Relaxed structures from a DFT study of the reaction H* + H* → H2(g) (recombinative desorption) at two neighbouring top atoms (Ga-H and Ga-H) on H-covered GaN(0001), with one Mg atom in the nearest like top site that isn't bonded to the site

They can include metastable forms and reference structures, such as a clean host or a free molecule. Learned potentials proposed many of the starting structures, and made any amorphous part.

A slab (B3F9Ga47H18MgN48, net moment 1 μB), relaxed in r2SCAN+rVV10 with the first 45 atoms held:
126
Lattice="11.0051 0 0 -5.5026 9.5307 0 0 0 25" pbc="T T F"
F 3.091 1.156 6
F 8.459 2.099 6
F -0.544 3.099 6
F -2.412 4.332 6
F 2.956 5.276 6
F 4.958 6.276 6
F 3.091 7.509 6
F -2.546 8.453 6
F -0.544 9.453 6
B 3.668 0 6.457
B -1.834 3.177 6.457
B 3.668 6.354 6.457
H 9.171 0 6.987
H 0.917 1.588 6.987
H 6.42 1.588 6.987
H 3.668 3.177 6.987
H 0.917 4.765 6.987
H 6.42 4.765 6.987
H -1.834 6.354 6.987
H -4.585 7.942 6.987
H 0.917 7.942 6.987
N 3.668 0 7.997
N 9.171 0 7.997
N 0.917 1.588 7.997
N 6.42 1.588 7.997
N -1.834 3.177 7.997
N 3.668 3.177 7.997
N 0.917 4.765 7.997
N 6.42 4.765 7.997
N -1.834 6.354 7.997
N 3.668 6.354 7.997
N -4.585 7.942 7.997
N 0.917 7.942 7.997
Ga 1.834 0 8.635
Ga 7.337 0 8.635
Ga -0.917 1.588 8.635
Ga 4.586 1.588 8.635
Ga 1.834 3.177 8.635
Ga 7.337 3.177 8.635
Ga -0.917 4.765 8.635
Ga 4.585 4.765 8.635
Ga -3.668 6.354 8.635
Ga 1.834 6.354 8.635
Ga -0.917 7.942 8.635
Ga 4.585 7.942 8.635
N 1.829 0 10.578
N 7.336 0.003 10.569
N -0.914 1.586 10.578
N 4.59 1.593 10.583
N 1.835 3.177 10.564
N 7.331 3.175 10.583
N -0.915 4.769 10.578
N 4.588 4.762 10.58
N 1.831 6.354 10.578
N 7.336 6.353 10.564
N -0.915 7.939 10.579
N 4.587 7.945 10.578
Ga 3.667 0.001 11.221
Ga 9.172 0 11.223
Ga 0.919 1.59 11.225
Ga 6.419 1.588 11.243
Ga -1.834 3.177 11.223
Ga 3.667 3.177 11.227
Ga 0.919 4.764 11.223
Ga 6.42 4.766 11.227
Ga -1.837 6.353 11.222
Ga 3.669 6.355 11.224
Ga -4.585 7.94 11.224
Ga 0.918 7.942 11.222
N 9.173 -0.001 13.157
N 0.922 1.596 13.16
N 6.421 1.584 13.191
N -1.829 3.18 13.185
N 3.658 3.181 13.162
N 0.922 4.76 13.157
N 6.422 4.775 13.162
N -1.844 6.352 13.157
N 3.668 6.357 13.19
N 0.917 7.942 13.159
N 6.422 7.935 13.158
N -1.84 9.529 13.183
Ga -0.902 1.567 13.801
Ga 4.579 1.611 13.818
Ga 7.32 3.192 13.819
Ga 4.599 4.743 13.804
Ga -0.899 4.794 13.8
Ga 1.807 6.35 13.804
Ga -0.91 7.919 13.796
Ga 4.603 7.966 13.808
Ga -3.702 9.529 13.802
Ga 1.832 3.179 13.857
Ga -3.669 6.356 13.856
Ga 1.847 9.513 13.855
N -0.9 1.573 15.759
N 4.51 1.609 15.772
N 1.817 3.185 15.768
N 7.357 3.249 15.773
N 4.598 4.746 15.763
N -0.886 4.804 15.757
N 1.814 6.333 15.771
N -3.666 6.37 15.768
N -0.923 7.919 15.757
N 4.614 7.954 15.771
N -3.719 9.525 15.76
N 1.89 9.465 15.759
Ga -1.811 3.196 16.029
Ga 3.671 6.356 16.042
Ga -1.865 9.524 16.037
Mg 6.424 1.573 16.356
Ga 0.927 1.609 16.515
Ga 3.623 3.183 16.508
Ga 0.925 4.745 16.529
Ga 6.439 4.805 16.507
Ga -1.857 6.351 16.516
Ga -4.571 7.923 16.527
Ga 0.93 7.96 16.5
Ga 3.664 9.522 16.507
H 9.187 0.045 18.064
H 0.92 1.583 18.065
H 3.699 3.197 18.063
H 6.39 4.741 18.063
H 0.906 4.766 18.079
H -1.832 6.338 18.066
H -4.581 7.947 18.076
H 6.606 1.317 18.592
H 6.342 2.023 18.589

A slab (B3F9Ga47H16MgN48, net moment 1 μB), relaxed in r2SCAN+rVV10 with the first 45 atoms held:
124
Lattice="11.0051 0 0 -5.5026 9.5307 0 0 0 25" pbc="T T F"
F 3.091 1.156 6
F 8.459 2.099 6
F -0.544 3.099 6
F -2.412 4.332 6
F 2.956 5.276 6
F 4.958 6.276 6
F 3.091 7.509 6
F -2.546 8.453 6
F -0.544 9.453 6
B 3.668 0 6.457
B -1.834 3.177 6.457
B 3.668 6.354 6.457
H 9.171 0 6.987
H 0.917 1.588 6.987
H 6.42 1.588 6.987
H 3.668 3.177 6.987
H 0.917 4.765 6.987
H 6.42 4.765 6.987
H -1.834 6.354 6.987
H -4.585 7.942 6.987
H 0.917 7.942 6.987
N 3.668 0 7.997
N 9.171 0 7.997
N 0.917 1.588 7.997
N 6.42 1.588 7.997
N -1.834 3.177 7.997
N 3.668 3.177 7.997
N 0.917 4.765 7.997
N 6.42 4.765 7.997
N -1.834 6.354 7.997
N 3.668 6.354 7.997
N -4.585 7.942 7.997
N 0.917 7.942 7.997
Ga 1.834 0 8.635
Ga 7.337 0 8.635
Ga -0.917 1.588 8.635
Ga 4.586 1.588 8.635
Ga 1.834 3.177 8.635
Ga 7.337 3.177 8.635
Ga -0.917 4.765 8.635
Ga 4.585 4.765 8.635
Ga -3.668 6.354 8.635
Ga 1.834 6.354 8.635
Ga -0.917 7.942 8.635
Ga 4.585 7.942 8.635
N 1.829 0 10.579
N 7.335 0.003 10.57
N -0.914 1.585 10.578
N 4.591 1.592 10.583
N 1.835 3.177 10.565
N 7.331 3.174 10.584
N -0.915 4.77 10.578
N 4.588 4.762 10.58
N -3.669 6.353 10.564
N 1.831 6.354 10.578
N -0.915 7.938 10.578
N 4.587 7.945 10.577
Ga 3.668 0 11.221
Ga 9.171 -0.001 11.222
Ga 0.918 1.59 11.224
Ga 6.42 1.588 11.247
Ga -1.833 3.178 11.221
Ga 3.668 3.177 11.225
Ga 0.918 4.765 11.222
Ga 6.42 4.766 11.227
Ga -1.836 6.354 11.224
Ga 3.668 6.354 11.226
Ga 0.917 7.942 11.224
Ga 6.419 7.939 11.222
N 0.922 1.597 13.161
N 6.424 1.584 13.198
N -1.827 3.182 13.183
N 3.66 3.179 13.161
N 0.922 4.761 13.156
N 6.423 4.776 13.162
N -1.844 6.355 13.159
N 3.667 6.354 13.191
N 0.917 7.94 13.157
N 6.42 7.933 13.156
N -1.84 9.528 13.183
N 3.67 9.528 13.155
Ga -0.905 1.567 13.796
Ga 4.576 1.609 13.816
Ga 7.325 3.197 13.817
Ga 4.599 4.741 13.806
Ga -0.898 4.796 13.801
Ga 1.806 6.351 13.809
Ga -0.906 7.919 13.802
Ga 4.601 7.964 13.808
Ga -3.703 9.526 13.796
Ga 1.832 3.181 13.851
Ga -3.669 6.358 13.857
Ga 1.848 9.506 13.858
N 4.506 1.607 15.774
N 10.091 1.57 15.757
N 1.824 3.198 15.766
N 7.362 3.257 15.775
N 4.6 4.744 15.764
N -0.884 4.809 15.758
N 1.811 6.34 15.771
N -3.666 6.372 15.767
N -0.909 7.923 15.759
N 4.609 7.952 15.769
N 1.881 9.449 15.759
N -3.718 9.513 15.757
Ga -1.806 3.202 16.038
Ga 3.667 6.352 16.038
Ga -1.865 9.519 16.038
Mg 6.43 1.574 16.294
Ga 0.927 1.612 16.514
Ga 3.625 3.183 16.517
Ga 0.926 4.751 16.531
Ga 6.439 4.81 16.514
Ga -1.857 6.358 16.514
Ga 0.931 7.95 16.508
Ga 6.427 7.919 16.53
Ga 3.654 9.517 16.509
H 9.172 0.033 18.065
H 3.698 3.203 18.07
H 0.91 4.777 18.08
H 6.39 4.759 18.068
H -1.829 6.351 18.064
H 6.415 7.942 18.079
H 0.878 7.961 18.063
